Relaxed structures from a DFT study of Nb on W's site in free-standing monolayer WSe2 (2H) under 2% biaxial tension

They can include metastable forms and reference structures, such as a clean host or a free molecule. Learned potentials proposed many of the starting structures, and made any amorphous part.

A slab (NbSe72W35, charge -1), relaxed in rev-vdW-DF2:
108
Lattice="20.2228 0 0 -10.1114 17.5135 0 0 0 19" pbc="T T F"
Se 6.74 1.944 7.845
Se 10.112 1.945 7.843
Se 13.484 1.945 7.842
Se 16.858 1.945 7.847
Se 0.001 1.988 7.825
Se -1.687 4.878 7.844
Se 1.687 4.876 7.845
Se 5.054 4.864 7.846
Se 8.425 4.864 7.844
Se 11.798 4.865 7.843
Se 15.169 4.866 7.844
Se -3.369 7.789 7.843
Se 0 7.788 7.843
Se 3.369 7.787 7.843
Se 6.739 7.783 7.844
Se 10.111 7.784 7.843
Se 13.483 7.785 7.844
Se -5.051 10.701 7.841
Se -1.684 10.703 7.842
Se 1.683 10.702 7.841
Se 5.051 10.699 7.839
Se 8.425 10.703 7.842
Se 11.798 10.704 7.843
Se -6.731 13.614 7.842
Se -3.366 13.619 7.842
Se 0 13.619 7.84
Se 3.366 13.618 7.839
Se 6.733 13.613 7.839
Se 10.113 13.627 7.845
Se -8.389 16.521 7.824
Se -5.043 16.537 7.843
Se -1.681 16.537 7.841
Se 1.682 16.537 7.839
Se 5.046 16.537 7.838
Se 8.394 16.522 7.822
Se 3.367 1.944 7.851
Nb 0.002 0.001 9.5
W -1.685 2.937 9.501
W 1.685 2.937 9.503
W 5.056 2.918 9.502
W 8.427 2.917 9.5
W 11.797 2.918 9.499
W 15.169 2.919 9.499
W -3.372 5.848 9.501
W 0 5.848 9.503
W 3.371 5.846 9.502
W 6.74 5.838 9.501
W 10.112 5.838 9.5
W 13.483 5.838 9.5
W -5.053 8.759 9.5
W -1.685 8.761 9.501
W 1.684 8.76 9.501
W 5.053 8.758 9.5
W 8.425 8.757 9.499
W 11.797 8.758 9.499
W -6.733 11.671 9.499
W -3.367 11.674 9.5
W 0 11.675 9.499
W 3.367 11.674 9.498
W 6.732 11.67 9.497
W 10.111 11.678 9.498
W -8.411 14.586 9.499
W -5.046 14.59 9.5
W -1.681 14.591 9.499
W 1.683 14.592 9.497
W 5.048 14.59 9.496
W 8.412 14.585 9.497
W -6.724 17.505 9.502
W -3.361 17.509 9.501
W 0.001 17.51 9.499
W 3.363 17.508 9.497
W 6.726 17.505 9.497
Se 3.367 1.943 11.154
Se 6.742 1.944 11.157
Se 10.113 1.944 11.155
Se 13.484 1.943 11.154
Se 16.856 1.942 11.151
Se -0.001 1.986 11.178
Se -1.688 4.877 11.159
Se 1.687 4.877 11.161
Se 5.055 4.865 11.158
Se 8.426 4.864 11.156
Se 11.798 4.864 11.155
Se 15.168 4.864 11.156
Se -3.37 7.789 11.16
Se 0 7.79 11.16
Se 3.37 7.789 11.159
Se 6.74 7.785 11.156
Se 10.111 7.785 11.156
Se 13.482 7.785 11.156
Se -5.052 10.702 11.159
Se -1.683 10.704 11.158
Se 1.684 10.704 11.158
Se 5.051 10.701 11.157
Se 8.424 10.705 11.153
Se 11.797 10.705 11.154
Se -6.732 13.614 11.157
Se -3.365 13.619 11.158
Se 0.002 13.62 11.157
Se 3.367 13.619 11.155
Se 6.732 13.614 11.154
Se 10.111 13.627 11.151
Se -8.391 16.521 11.176
Se -5.043 16.536 11.159
Se -1.679 16.537 11.158
Se 1.684 16.537 11.156
Se 5.046 16.536 11.154
Se 8.392 16.52 11.173
